Relaxed structures from a DFT study of an adlayer of NO on Al/Sc-terminated Al3Sc(111)

They can include metastable forms and reference structures, such as a clean host or a free molecule. Learned potentials proposed many of the starting structures, and made any amorphous part.

A slab (Al48NOSc16), relaxed in rev-vdW-DF2 with the first 32 atoms held:
66
Lattice="11.5808 0 0 -5.7904 10.0292 0 0 0 22.5" pbc="T T F"
Sc 0 0 6
Al 2.895 0 6
Sc 5.79 0 6
Al 8.686 0 6
Al -1.448 2.507 6
Al 1.448 2.507 6
Al 4.343 2.507 6
Al 7.238 2.507 6
Sc -2.895 5.015 6
Al 0 5.015 6
Sc 2.895 5.015 6
Al 5.79 5.015 6
Al -4.343 7.522 6
Al -1.448 7.522 6
Al 1.448 7.522 6
Al 4.343 7.522 6
Al 1.448 0.836 8.364
Al 4.343 0.836 8.364
Al 7.238 0.836 8.364
Al 10.133 0.836 8.364
Sc 0 3.343 8.364
Al 2.895 3.343 8.364
Sc 5.79 3.343 8.364
Al 8.686 3.343 8.364
Al -1.448 5.85 8.364
Al 1.448 5.85 8.364
Al 4.343 5.85 8.364
Al 7.238 5.85 8.364
Sc -2.895 8.358 8.364
Al 0 8.358 8.364
Sc 2.895 8.358 8.364
Al 5.79 8.358 8.364
Sc 2.893 1.684 10.707
Sc 8.683 1.682 10.705
Al 4.357 4.164 10.747
Al 7.216 4.162 10.748
Al -2.894 6.707 10.744
Al 2.885 6.715 10.749
Al -0.003 1.688 10.784
Al 5.787 1.721 10.766
Al -1.419 4.163 10.751
Al 1.405 4.159 10.761
Sc -0.005 6.696 10.759
Sc 5.786 6.669 10.758
Al -4.343 9.173 10.816
Al -1.483 9.184 10.767
Al 1.465 9.184 10.757
Al 4.328 9.169 10.821
Sc 5.784 -0.001 13.041
Sc -2.891 5.006 13.037
Sc 2.883 5.003 13.033
Al -2.841 10.022 13.146
Al 2.812 10.024 13.143
Al -1.428 2.565 13.196
Al 1.428 2.551 13.217
Al 5.78 4.936 13.173
Al 4.354 2.521 13.274
Al 7.221 2.512 13.267
Al -0.008 4.982 13.267
Al -4.246 7.474 13.344
Al -1.476 7.529 13.271
Al 1.475 7.534 13.277
Sc 5.78 9.971 13.277
Al 4.239 7.454 13.356
N 5.786 8.064 14.293
O 5.77 9.229 15.096

A slab (Al48NOSc16), relaxed in rev-vdW-DF2 with the first 32 atoms held:
66
Lattice="11.5808 0 0 -5.7904 10.0292 0 0 0 22.5" pbc="T T F"
Sc 0 0 6
Al 2.895 0 6
Sc 5.79 0 6
Al 8.686 0 6
Al -1.448 2.507 6
Al 1.448 2.507 6
Al 4.343 2.507 6
Al 7.238 2.507 6
Sc -2.895 5.015 6
Al 0 5.015 6
Sc 2.895 5.015 6
Al 5.79 5.015 6
Al -4.343 7.522 6
Al -1.448 7.522 6
Al 1.448 7.522 6
Al 4.343 7.522 6
Al 1.448 0.836 8.364
Al 4.343 0.836 8.364
Al 7.238 0.836 8.364
Al 10.133 0.836 8.364
Sc 0 3.343 8.364
Al 2.895 3.343 8.364
Sc 5.79 3.343 8.364
Al 8.686 3.343 8.364
Al -1.448 5.85 8.364
Al 1.448 5.85 8.364
Al 4.343 5.85 8.364
Al 7.238 5.85 8.364
Sc -2.895 8.358 8.364
Al 0 8.358 8.364
Sc 2.895 8.358 8.364
Al 5.79 8.358 8.364
Sc 2.89 1.681 10.711
Sc 8.682 1.663 10.72
Al 1.419 4.168 10.75
Al 4.361 4.166 10.747
Al -2.9 6.699 10.736
Al -0.005 1.716 10.761
Al 5.787 1.717 10.763
Al -1.447 4.166 10.766
Al 7.227 4.164 10.774
Sc -0.012 6.689 10.758
Al 2.891 6.723 10.768
Sc 5.795 6.688 10.76
Al -4.313 9.187 10.767
Al -1.489 9.185 10.771
Al 1.459 9.173 10.769
Al 4.319 9.171 10.771
Sc -0.009 0.027 13.043
Sc 5.794 0.026 13.044
Sc 2.892 5.019 13.042
Al 0.064 4.918 13.137
Al 5.713 4.923 13.142
Al 2.889 0.046 13.219
Al -1.401 2.492 13.208
Al 4.347 2.522 13.245
Al 7.188 2.488 13.225
Sc -2.899 5.041 13.245
Al 8.676 0 13.286
Al 1.44 2.521 13.251
Al -1.351 7.644 13.341
Al 1.465 7.564 13.299
Al 4.321 7.552 13.304
Al 7.139 7.648 13.33
N -2.901 6.962 14.194
O -2.894 5.811 15.036

A slab (Al48NOSc16), relaxed in rev-vdW-DF2 with the first 32 atoms held:
66
Lattice="11.5808 0 0 -5.7904 10.0292 0 0 0 22.5" pbc="T T F"
Sc 0 0 6
Al 2.895 0 6
Sc 5.79 0 6
Al 8.686 0 6
Al -1.448 2.507 6
Al 1.448 2.507 6
Al 4.343 2.507 6
Al 7.238 2.507 6
Sc -2.895 5.015 6
Al 0 5.015 6
Sc 2.895 5.015 6
Al 5.79 5.015 6
Al -4.343 7.522 6
Al -1.448 7.522 6
Al 1.448 7.522 6
Al 4.343 7.522 6
Al 1.448 0.836 8.364
Al 4.343 0.836 8.364
Al 7.238 0.836 8.364
Al 10.133 0.836 8.364
Sc 0 3.343 8.364
Al 2.895 3.343 8.364
Sc 5.79 3.343 8.364
Al 8.686 3.343 8.364
Al -1.448 5.85 8.364
Al 1.448 5.85 8.364
Al 4.343 5.85 8.364
Al 7.238 5.85 8.364
Sc -2.895 8.358 8.364
Al 0 8.358 8.364
Sc 2.895 8.358 8.364
Al 5.79 8.358 8.364
Al 4.353 4.183 10.742
Al 7.219 4.188 10.734
Sc -0.005 6.679 10.724
Sc 5.789 6.676 10.733
Al -4.335 9.175 10.741
Al 4.336 9.178 10.741
Al -0.007 1.709 10.774
Sc 2.888 1.673 10.755
Al 5.785 1.731 10.806
Sc 8.671 1.675 10.758
Al -1.432 4.159 10.76
Al 1.414 4.162 10.756
Al -2.892 6.744 10.772
Al 2.886 6.752 10.766
Al -1.458 9.197 10.78
Al 1.446 9.192 10.766
Sc -2.89 5.032 13.032
Sc 2.866 5.056 13.02
Sc -5.782 10.013 13.049
Al -2.97 9.903 13.149
Al 2.998 9.887 13.115
Sc 5.792 0.043 13.179
Al 5.78 4.993 13.208
Al 1.474 7.528 13.246
Al -1.441 2.522 13.276
Al 1.419 2.534 13.261
Al 7.307 2.639 13.322
Al 4.228 2.679 13.316
Al -0.02 4.989 13.281
Al -4.333 7.519 13.27
Al -1.466 7.499 13.26
Al 4.352 7.513 13.277
N 5.019 1.436 14.454
O 6.507 1.497 14.531

A slab (Al48N4O4Sc16), relaxed in rev-vdW-DF2 with the first 32 atoms held:
72
Lattice="11.5808 0 0 -5.7904 10.0292 0 0 0 22.5" pbc="T T F"
Sc 0 0 6
Al 2.895 0 6
Sc 5.79 0 6
Al 8.686 0 6
Al -1.448 2.507 6
Al 1.448 2.507 6
Al 4.343 2.507 6
Al 7.238 2.507 6
Sc -2.895 5.015 6
Al 0 5.015 6
Sc 2.895 5.015 6
Al 5.79 5.015 6
Al -4.343 7.522 6
Al -1.448 7.522 6
Al 1.448 7.522 6
Al 4.343 7.522 6
Al 1.448 0.836 8.364
Al 4.343 0.836 8.364
Al 7.238 0.836 8.364
Al 10.133 0.836 8.364
Sc 0 3.343 8.364
Al 2.895 3.343 8.364
Sc 5.79 3.343 8.364
Al 8.686 3.343 8.364
Al -1.448 5.85 8.364
Al 1.448 5.85 8.364
Al 4.343 5.85 8.364
Al 7.238 5.85 8.364
Sc -2.895 8.358 8.364
Al 0 8.358 8.364
Sc 2.895 8.358 8.364
Al 5.79 8.358 8.364
Al -0.006 1.687 10.738
Sc 2.889 1.697 10.745
Al 5.784 1.687 10.738
Sc 8.679 1.697 10.745
Al -2.901 6.701 10.738
Sc -0.006 6.712 10.745
Al 2.889 6.701 10.738
Sc 5.784 6.712 10.745
Al -1.452 4.174 10.774
Al 1.43 4.166 10.787
Al 4.338 4.174 10.774
Al 7.22 4.166 10.788
Al -4.347 9.189 10.774
Al -1.465 9.181 10.787
Al 1.443 9.189 10.774
Al 4.325 9.181 10.788
Al -0.023 4.987 13.036
Al 5.767 4.987 13.036
Al -2.918 10.002 13.036
Al 2.873 10.002 13.036
Sc 2.877 4.94 13.206
Sc 8.668 4.94 13.206
Sc -0.018 9.955 13.206
Sc 5.773 9.954 13.206
Al -1.356 2.502 13.343
Al 1.337 2.487 13.31
Al 4.435 2.502 13.342
Al 7.127 2.487 13.31
Al -4.25 7.516 13.343
Al -1.558 7.501 13.311
Al 1.54 7.516 13.342
Al 4.232 7.501 13.311
N 2.874 3.064 14.271
N 8.664 3.064 14.271
N -0.021 8.079 14.271
N 5.769 8.079 14.271
O 2.856 4.243 15.046
O 8.646 4.244 15.046
O -0.04 9.258 15.046
O 5.749 9.258 15.046

A slab (Al48N4O4Sc16), relaxed in rev-vdW-DF2 with the first 32 atoms held:
72
Lattice="11.5808 0 0 -5.7904 10.0292 0 0 0 22.5" pbc="T T F"
Sc 0 0 6
Al 2.895 0 6
Sc 5.79 0 6
Al 8.686 0 6
Al -1.448 2.507 6
Al 1.448 2.507 6
Al 4.343 2.507 6
Al 7.238 2.507 6
Sc -2.895 5.015 6
Al 0 5.015 6
Sc 2.895 5.015 6
Al 5.79 5.015 6
Al -4.343 7.522 6
Al -1.448 7.522 6
Al 1.448 7.522 6
Al 4.343 7.522 6
Al 1.448 0.836 8.364
Al 4.343 0.836 8.364
Al 7.238 0.836 8.364
Al 10.133 0.836 8.364
Sc 0 3.343 8.364
Al 2.895 3.343 8.364
Sc 5.79 3.343 8.364
Al 8.686 3.343 8.364
Al -1.448 5.85 8.364
Al 1.448 5.85 8.364
Al 4.343 5.85 8.364
Al 7.238 5.85 8.364
Sc -2.895 8.358 8.364
Al 0 8.358 8.364
Sc 2.895 8.358 8.364
Al 5.79 8.358 8.364
Al -0.005 1.658 10.656
Sc 2.895 1.664 10.706
Al -1.474 4.175 10.682
Al -2.893 6.713 10.705
Al 2.87 6.712 10.675
Al -4.3 9.159 10.726
Al 4.282 9.179 10.746
Al 5.778 1.673 10.807
Sc 8.665 1.727 10.798
Al 1.406 4.106 10.765
Al 4.344 4.157 10.795
Al 7.171 4.178 10.772
Sc 5.766 6.687 10.756
Al -1.411 9.22 10.835
Al 1.409 9.22 10.834
Sc -0.005 6.623 10.871
Sc -2.893 5.116 13.023
Sc 2.755 5.144 13.029
Sc -5.757 10.007 12.959
Al 8.802 0.002 13.126
Al -1.226 2.426 13.082
Al 1.455 2.354 13.139
Al -2.974 9.966 13.114
Al 5.742 5.053 13.183
Al 4.352 7.591 13.249
Al 1.62 7.685 13.197
Al -4.365 7.573 13.262
Al -1.583 7.647 13.306
Al 7.429 2.737 13.517
Sc 5.734 0.039 13.591
Al -0.042 5.245 14.047
N -1.452 3.954 14.127
Al 4.236 3.219 14.323
N 0.103 8.084 14.282
N 2.342 3.466 14.368
O 8.687 3.8 14.608
N 4.992 1.599 14.68
O 6.503 1.685 14.675
O 1.62 4.704 14.77
O -0.624 6.859 14.816

A slab (Al48N4O4Sc16), relaxed in rev-vdW-DF2 with the first 32 atoms held:
72
Lattice="11.5808 0 0 -5.7904 10.0292 0 0 0 22.5" pbc="T T F"
Sc 0 0 6
Al 2.895 0 6
Sc 5.79 0 6
Al 8.686 0 6
Al -1.448 2.507 6
Al 1.448 2.507 6
Al 4.343 2.507 6
Al 7.238 2.507 6
Sc -2.895 5.015 6
Al 0 5.015 6
Sc 2.895 5.015 6
Al 5.79 5.015 6
Al -4.343 7.522 6
Al -1.448 7.522 6
Al 1.448 7.522 6
Al 4.343 7.522 6
Al 1.448 0.836 8.364
Al 4.343 0.836 8.364
Al 7.238 0.836 8.364
Al 10.133 0.836 8.364
Sc 0 3.343 8.364
Al 2.895 3.343 8.364
Sc 5.79 3.343 8.364
Al 8.686 3.343 8.364
Al -1.448 5.85 8.364
Al 1.448 5.85 8.364
Al 4.343 5.85 8.364
Al 7.238 5.85 8.364
Sc -2.895 8.358 8.364
Al 0 8.358 8.364
Sc 2.895 8.358 8.364
Al 5.79 8.358 8.364
Al -0.003 1.69 10.74
Al 5.784 1.679 10.732
Al -2.907 6.715 10.742
Sc -0.005 6.697 10.737
Al 2.893 6.709 10.744
Sc 5.785 6.722 10.707
Al -4.34 9.195 10.745
Sc 2.892 1.687 10.773
Sc 8.679 1.692 10.776
Al -1.468 4.18 10.774
Al 1.448 4.172 10.789
Al 4.34 4.173 10.777
Al 7.216 4.168 10.792
Al -1.462 9.176 10.778
Al 1.45 9.18 10.775
Al 4.323 9.198 10.756
Al -0.021 4.974 13.023
Al -2.91 9.96 13.029
Al 2.877 9.964 13.04
Al 5.766 5.046 13.056
Sc 2.899 4.969 13.243
Sc 8.648 4.968 13.233
Al -4.279 7.544 13.181
Al 4.269 7.532 13.168
Sc -0.016 9.944 13.212
Sc 5.781 10.023 13.216
Al 4.483 2.521 13.307
Al 7.087 2.503 13.287
Al -1.539 7.491 13.299
Al 1.521 7.506 13.308
Al 1.507 2.495 13.418
Al 10.048 2.512 13.469
N -0.005 1.871 14.287
N 3.023 3.1 14.33
N 8.511 3.112 14.343
N -0.014 8.075 14.282
O 0.013 0.662 15.041
O 3 4.29 15.084
O 8.485 4.316 15.078
O -0.031 9.255 15.053

A slab (Al48N4O4Sc16), relaxed in rev-vdW-DF2 with the first 32 atoms held:
72
Lattice="11.5808 0 0 -5.7904 10.0292 0 0 0 22.5" pbc="T T F"
Sc 0 0 6
Al 2.895 0 6
Sc 5.79 0 6
Al 8.686 0 6
Al -1.448 2.507 6
Al 1.448 2.507 6
Al 4.343 2.507 6
Al 7.238 2.507 6
Sc -2.895 5.015 6
Al 0 5.015 6
Sc 2.895 5.015 6
Al 5.79 5.015 6
Al -4.343 7.522 6
Al -1.448 7.522 6
Al 1.448 7.522 6
Al 4.343 7.522 6
Al 1.448 0.836 8.364
Al 4.343 0.836 8.364
Al 7.238 0.836 8.364
Al 10.133 0.836 8.364
Sc 0 3.343 8.364
Al 2.895 3.343 8.364
Sc 5.79 3.343 8.364
Al 8.686 3.343 8.364
Al -1.448 5.85 8.364
Al 1.448 5.85 8.364
Al 4.343 5.85 8.364
Al 7.238 5.85 8.364
Sc -2.895 8.358 8.364
Al 0 8.358 8.364
Sc 2.895 8.358 8.364
Al 5.79 8.358 8.364
Sc 2.891 1.689 10.685
Sc 8.681 1.689 10.685
Al -1.448 4.176 10.748
Al 4.342 4.177 10.748
Al -0.006 1.721 10.757
Al 5.784 1.721 10.758
Al 1.435 4.177 10.752
Al 7.226 4.177 10.753
Al -2.903 6.706 10.757
Sc -0.008 6.699 10.814
Al 2.887 6.706 10.757
Sc 5.783 6.699 10.814
Al -4.361 9.194 10.774
Al -1.453 9.19 10.785
Al 1.43 9.194 10.774
Al 4.338 9.19 10.785
Al 2.873 0.029 13.05
Al 8.664 0.028 13.05
Al -0.013 4.881 13.055
Al 5.778 4.881 13.055
Al -1.41 2.511 13.175
Al 1.395 2.499 13.175
Al 4.38 2.511 13.175
Al 7.186 2.499 13.175
Sc 2.886 4.973 13.237
Sc 8.677 4.973 13.237
Sc -0.017 10.022 13.259
Sc 5.773 10.022 13.259
Al -1.444 7.541 13.411
Al 4.346 7.541 13.41
Al 1.423 7.556 13.424
Al 7.213 7.555 13.424
N -2.906 6.825 14.279
N 2.884 6.825 14.279
N -0.018 8.214 14.387
N 5.772 8.214 14.387
O -2.907 5.648 15.065
O 2.881 5.648 15.065
O -0.028 9.409 15.126
O 5.763 9.409 15.126

A slab (Al48N6O6Sc16), relaxed in rev-vdW-DF2 with the first 32 atoms held:
76
Lattice="11.5808 0 0 -5.7904 10.0292 0 0 0 22.5" pbc="T T F"
Sc 0 0 6
Al 2.895 0 6
Sc 5.79 0 6
Al 8.686 0 6
Al -1.448 2.507 6
Al 1.448 2.507 6
Al 4.343 2.507 6
Al 7.238 2.507 6
Sc -2.895 5.015 6
Al 0 5.015 6
Sc 2.895 5.015 6
Al 5.79 5.015 6
Al -4.343 7.522 6
Al -1.448 7.522 6
Al 1.448 7.522 6
Al 4.343 7.522 6
Al 1.448 0.836 8.364
Al 4.343 0.836 8.364
Al 7.238 0.836 8.364
Al 10.133 0.836 8.364
Sc 0 3.343 8.364
Al 2.895 3.343 8.364
Sc 5.79 3.343 8.364
Al 8.686 3.343 8.364
Al -1.448 5.85 8.364
Al 1.448 5.85 8.364
Al 4.343 5.85 8.364
Al 7.238 5.85 8.364
Sc -2.895 8.358 8.364
Al 0 8.358 8.364
Sc 2.895 8.358 8.364
Al 5.79 8.358 8.364
Al -2.874 6.731 10.649
Al -0.023 1.745 10.681
Al 7.211 4.105 10.69
Al -1.522 4.191 10.746
Al 4.285 4.202 10.69
Sc -0.071 6.733 10.733
Sc 8.683 1.633 10.763
Sc 2.844 1.734 10.756
Al 1.426 4.253 10.824
Sc 5.892 6.673 10.808
Al -4.293 9.222 10.765
Al 1.372 9.185 10.764
Al 5.777 1.655 10.855
Al 4.319 9.126 10.86
Al -1.435 9.264 10.864
Al 2.853 6.573 11.233
Al 5.589 4.728 12.946
Sc 0.1 0.215 13.039
Al -0.187 5.103 13.037
Al 2.996 0.068 13.071
Sc 8.274 5.314 13.057
N 6.153 6.481 13.067
Al 1.25 2.722 13.163
Al -1.56 2.813 13.182
N 2.903 6.704 13.22
Al 4.548 7.459 13.207
Al 8.95 0.247 13.325
Al 1.351 7.673 13.341
Al 7.119 2.543 13.35
Al -1.553 7.613 13.365
Al -4.469 7.936 13.839
O 1.825 9.329 13.936
Al 4.165 2.487 14.211
O 4.44 4.287 14.194
O -3.016 6.964 14.216
N 5.824 1.797 14.435
Sc 2.563 4.929 14.418
N 5.331 8.638 14.39
N -0.104 7.527 14.552
O 4.588 9.912 14.583
N 2.324 2.749 14.725
Sc 0.002 9.806 14.679
O 2.054 3.651 15.806
O -0.204 8.214 15.815

A slab (Al48N6O6Sc16), relaxed in rev-vdW-DF2 with the first 32 atoms held:
76
Lattice="11.5808 0 0 -5.7904 10.0292 0 0 0 22.5" pbc="T T F"
Sc 0 0 6
Al 2.895 0 6
Sc 5.79 0 6
Al 8.686 0 6
Al -1.448 2.507 6
Al 1.448 2.507 6
Al 4.343 2.507 6
Al 7.238 2.507 6
Sc -2.895 5.015 6
Al 0 5.015 6
Sc 2.895 5.015 6
Al 5.79 5.015 6
Al -4.343 7.522 6
Al -1.448 7.522 6
Al 1.448 7.522 6
Al 4.343 7.522 6
Al 1.448 0.836 8.364
Al 4.343 0.836 8.364
Al 7.238 0.836 8.364
Al 10.133 0.836 8.364
Sc 0 3.343 8.364
Al 2.895 3.343 8.364
Sc 5.79 3.343 8.364
Al 8.686 3.343 8.364
Al -1.448 5.85 8.364
Al 1.448 5.85 8.364
Al 4.343 5.85 8.364
Al 7.238 5.85 8.364
Sc -2.895 8.358 8.364
Al 0 8.358 8.364
Sc 2.895 8.358 8.364
Al 5.79 8.358 8.364
Sc 2.849 1.657 10.574
Al 1.434 9.19 10.631
Al -4.31 9.255 10.577
Al 5.725 1.627 10.722
Al -1.457 4.159 10.736
Al 7.251 4.29 10.746
Al 4.239 9.277 10.683
Al -0.022 1.703 10.794
Sc 8.568 1.736 10.816
Al 1.54 4.21 10.782
Al -2.874 6.708 10.849
Sc -0.004 6.674 10.78
Al -1.464 9.208 10.787
Sc 5.797 6.854 10.869
Al 4.469 4.206 11.054
Al 2.888 6.721 11.099
Al 4.078 2.17 12.879
N 5.823 7.867 12.897
Sc -5.661 9.853 13.028
Al 8.934 0.128 13.096
Al 1.472 2.233 13.121
N 4.966 3.762 13.058
Al 0.066 4.613 13.103
Al -1.349 7.522 13.063
Al 6.783 2.722 13.203
Sc -2.795 4.923 13.231
Sc 0.305 9.913 13.175
Al -1.378 2.44 13.256
Al -4.148 7.197 13.335
Al 1.302 7.256 13.592
Al 4.149 7.514 13.568
Sc 3.018 4.78 13.793
Al 5.96 5.114 13.893
O 1.7 0.62 14.136
N 1.927 9.081 14.086
N 4.601 1.067 14.3
N 1.081 5.566 14.35
N -2.916 8.069 14.407
O 5.997 1.474 14.542
O 4.526 6.009 14.476
Al -2.541 9.87 14.464
O -2.087 6.787 14.563
O 2.698 7.946 14.674
O 1.827 4.873 15.334

A slab (Al48N6O6Sc16), relaxed in rev-vdW-DF2 with the first 32 atoms held:
76
Lattice="11.5808 0 0 -5.7904 10.0292 0 0 0 22.5" pbc="T T F"
Sc 0 0 6
Al 2.895 0 6
Sc 5.79 0 6
Al 8.686 0 6
Al -1.448 2.507 6
Al 1.448 2.507 6
Al 4.343 2.507 6
Al 7.238 2.507 6
Sc -2.895 5.015 6
Al 0 5.015 6
Sc 2.895 5.015 6
Al 5.79 5.015 6
Al -4.343 7.522 6
Al -1.448 7.522 6
Al 1.448 7.522 6
Al 4.343 7.522 6
Al 1.448 0.836 8.364
Al 4.343 0.836 8.364
Al 7.238 0.836 8.364
Al 10.133 0.836 8.364
Sc 0 3.343 8.364
Al 2.895 3.343 8.364
Sc 5.79 3.343 8.364
Al 8.686 3.343 8.364
Al -1.448 5.85 8.364
Al 1.448 5.85 8.364
Al 4.343 5.85 8.364
Al 7.238 5.85 8.364
Sc -2.895 8.358 8.364
Al 0 8.358 8.364
Sc 2.895 8.358 8.364
Al 5.79 8.358 8.364
Al -0.013 1.685 10.733
Sc 2.868 1.729 10.728
Sc 8.666 1.688 10.724
Al 4.292 4.24 10.719
Al -2.895 6.707 10.74
Sc -0.048 6.741 10.695
Sc 5.842 6.721 10.69
Al -4.33 9.215 10.743
Al 5.75 1.678 10.799
Al 7.209 4.125 10.81
Al -1.478 4.164 10.763
Al 1.474 4.252 10.841
Al -1.416 9.248 10.809
Al 1.397 9.22 10.811
Al 4.367 9.169 10.791
Al 2.847 6.656 11.192
Al 2.971 0.022 12.917
Al -0.078 5.021 12.945
Al 5.852 5.132 12.931
Al 8.887 0.151 13
Al 4.532 7.559 13.125
Al 1.292 2.549 13.152
Sc 8.68 4.927 13.239
N 2.84 6.833 13.179
Al -1.518 7.576 13.171
Sc -5.67 10.002 13.234
Al 7.195 2.315 13.263
Al -1.357 2.527 13.308
Al -4.157 7.569 13.326
Al 1.36 7.9 13.445
Al 4.272 2.479 13.885
O 4.681 4.26 13.912
Sc 2.755 4.891 14.022
N 5.799 1.603 14.219
N 8.651 3.046 14.236
N 5.881 8.131 14.294
O 2.159 9.356 14.26
N -0.242 8.134 14.407
N 2.515 2.769 14.553
O 8.48 4.198 15.054
O 5.816 9.308 15.077
Sc 0.502 9.975 15.233
O 2.296 3.776 15.55
O -0.521 8.416 15.798

A slab (Al48N6O6Sc16), relaxed in rev-vdW-DF2 with the first 32 atoms held:
76
Lattice="11.5808 0 0 -5.7904 10.0292 0 0 0 22.5" pbc="T T F"
Sc 0 0 6
Al 2.895 0 6
Sc 5.79 0 6
Al 8.686 0 6
Al -1.448 2.507 6
Al 1.448 2.507 6
Al 4.343 2.507 6
Al 7.238 2.507 6
Sc -2.895 5.015 6
Al 0 5.015 6
Sc 2.895 5.015 6
Al 5.79 5.015 6
Al -4.343 7.522 6
Al -1.448 7.522 6
Al 1.448 7.522 6
Al 4.343 7.522 6
Al 1.448 0.836 8.364
Al 4.343 0.836 8.364
Al 7.238 0.836 8.364
Al 10.133 0.836 8.364
Sc 0 3.343 8.364
Al 2.895 3.343 8.364
Sc 5.79 3.343 8.364
Al 8.686 3.343 8.364
Al -1.448 5.85 8.364
Al 1.448 5.85 8.364
Al 4.343 5.85 8.364
Al 7.238 5.85 8.364
Sc -2.895 8.358 8.364
Al 0 8.358 8.364
Sc 2.895 8.358 8.364
Al 5.79 8.358 8.364
Al -0.034 1.645 10.718
Al 5.766 1.65 10.713
Sc 2.844 1.677 10.679
Sc 8.668 1.685 10.749
Al -1.446 4.174 10.748
Al -2.896 6.708 10.719
Sc -0.029 6.719 10.724
Al 2.874 6.684 10.74
Al 4.308 4.141 10.842
Al 7.213 4.145 10.804
Al 1.464 4.223 10.806
Sc 5.793 6.68 10.804
Al -4.326 9.158 10.782
Al -1.392 9.208 10.835
Al 1.402 9.217 10.799
Al 4.316 9.131 10.855
Al -0.026 5.025 12.979
Al -2.827 9.998 12.992
Al 8.7 0.126 13.059
Al 4.127 2.337 13.136
Al 5.785 4.983 13.065
Al -1.317 2.515 13.207
Al 1.272 2.532 13.152
Al 7.37 2.52 13.243
Sc -2.815 4.992 13.179
Sc -5.74 9.949 13.227
Al -1.466 7.585 13.319
Al -4.144 7.525 13.353
Al 4.422 7.476 13.373
Sc 2.802 5.016 13.488
N 5.732 2.224 14.094
N 2.894 6.923 14.142
N 2.741 2.932 14.248
N 8.835 3.136 14.247
N 5.923 8.117 14.311
O 1.741 9.668 14.332
O 6.06 3.693 14.368
Al 1.475 7.9 14.411
Sc 5.569 0.174 14.758
N -0.333 7.972 14.761
O 8.903 4.312 15.02
O 5.854 9.31 15.077
O 2.763 3.996 15.162
O -0.675 8.767 15.931

A slab (Al48N6O6Sc16), relaxed in rev-vdW-DF2 with the first 32 atoms held:
76
Lattice="11.5808 0 0 -5.7904 10.0292 0 0 0 22.5" pbc="T T F"
Sc 0 0 6
Al 2.895 0 6
Sc 5.79 0 6
Al 8.686 0 6
Al -1.448 2.507 6
Al 1.448 2.507 6
Al 4.343 2.507 6
Al 7.238 2.507 6
Sc -2.895 5.015 6
Al 0 5.015 6
Sc 2.895 5.015 6
Al 5.79 5.015 6
Al -4.343 7.522 6
Al -1.448 7.522 6
Al 1.448 7.522 6
Al 4.343 7.522 6
Al 1.448 0.836 8.364
Al 4.343 0.836 8.364
Al 7.238 0.836 8.364
Al 10.133 0.836 8.364
Sc 0 3.343 8.364
Al 2.895 3.343 8.364
Sc 5.79 3.343 8.364
Al 8.686 3.343 8.364
Al -1.448 5.85 8.364
Al 1.448 5.85 8.364
Al 4.343 5.85 8.364
Al 7.238 5.85 8.364
Sc -2.895 8.358 8.364
Al 0 8.358 8.364
Sc 2.895 8.358 8.364
Al 5.79 8.358 8.364
Sc 2.782 1.71 10.618
Al -4.327 9.275 10.604
Al 5.71 1.594 10.706
Al -1.498 4.091 10.721
Al 7.239 4.244 10.719
Sc -0.05 6.673 10.748
Al 1.441 9.129 10.654
Al 4.283 9.247 10.656
Al -0.049 1.664 10.777
Sc 8.534 1.653 10.812
Al 1.488 4.274 10.836
Al 3.049 6.765 10.84
Al -1.501 9.196 10.75
Al 4.468 4.176 10.92
Al -2.849 6.672 10.949
Sc 5.872 6.861 10.976
N 1.177 5.504 12.39
Al 4.113 2.111 12.802
Al 10.204 2.305 13.037
N 4.954 3.736 13.03
Al 1.374 7.348 12.954
N 5.921 7.705 13.084
Sc 5.916 9.725 13.068
Sc 0.222 9.835 13.144
Al 3.136 10.024 13.132
Al 6.741 2.677 13.241
Sc 8.777 4.738 13.192
Al 1.468 2.171 13.317
Sc 3.043 4.726 13.417
Al -1.305 7.269 13.545
Al 0.065 4.501 13.565
Al -3.994 7.174 13.596
Al 4.144 7.494 13.602
Al 5.921 5.114 13.898
N 1.847 8.977 14.057
N 4.56 1.028 14.238
O -1.18 5.587 14.217
O 1.556 0.649 14.301
O 1.499 3.683 14.332
O 4.373 5.901 14.435
N -2.678 8.167 14.389
O 5.974 1.412 14.529
O 2.44 7.626 14.453
Al -2.655 9.928 14.51

A slab (Al48N6O6Sc16), relaxed in rev-vdW-DF2 with the first 32 atoms held:
76
Lattice="11.5808 0 0 -5.7904 10.0292 0 0 0 22.5" pbc="T T F"
Sc 0 0 6
Al 2.895 0 6
Sc 5.79 0 6
Al 8.686 0 6
Al -1.448 2.507 6
Al 1.448 2.507 6
Al 4.343 2.507 6
Al 7.238 2.507 6
Sc -2.895 5.015 6
Al 0 5.015 6
Sc 2.895 5.015 6
Al 5.79 5.015 6
Al -4.343 7.522 6
Al -1.448 7.522 6
Al 1.448 7.522 6
Al 4.343 7.522 6
Al 1.448 0.836 8.364
Al 4.343 0.836 8.364
Al 7.238 0.836 8.364
Al 10.133 0.836 8.364
Sc 0 3.343 8.364
Al 2.895 3.343 8.364
Sc 5.79 3.343 8.364
Al 8.686 3.343 8.364
Al -1.448 5.85 8.364
Al 1.448 5.85 8.364
Al 4.343 5.85 8.364
Al 7.238 5.85 8.364
Sc -2.895 8.358 8.364
Al 0 8.358 8.364
Sc 2.895 8.358 8.364
Al 5.79 8.358 8.364
Al -1.36 4.172 10.629
Sc 2.869 1.616 10.702
Al 5.735 1.627 10.701
Al 7.186 4.224 10.704
Al -2.862 6.6 10.688
Sc 0.016 6.669 10.655
Al 0.011 1.689 10.759
Al 1.476 4.2 10.8
Al 4.287 4.184 10.82
Sc 5.765 6.671 10.848
Al -4.288 9.11 10.752
Al -1.429 9.127 10.791
Al 4.304 9.213 10.752
Sc 8.677 1.792 10.94
Al 2.884 6.657 10.851
Al 1.338 9.273 11.123
Al 1.59 2.615 13.048
Al -4.111 7.34 12.989
Al -1.447 7.303 13.016
N 1.532 9.347 13.024
Al 4.331 2.14 13.148
N 8.524 2.38 13.097
Sc 8.853 4.636 13.086
Sc -5.655 9.974 13.063
Al -1.1 2.415 13.249
Al 0.325 5.105 13.187
Al 2.4 7.705 13.283
Al -2.723 9.71 13.414
Al 8.613 0.487 13.824
Al 6.077 5.117 13.869
N 5.306 3.426 13.982
N 1.781 6.082 14.082
N 4.428 0.619 14.158
Al 7.059 2.726 14.343
N 6.68 8.394 14.373
O 3.604 8.666 14.422
Sc 3.279 4.702 14.536
Sc 0.193 9.643 14.608
O -4.225 9.684 14.592
O 7.591 4.449 14.651
Al 5.028 7.707 14.684
O 4.886 6.005 14.929
O 7.338 1.093 15.087
O 1.967 5.739 15.505
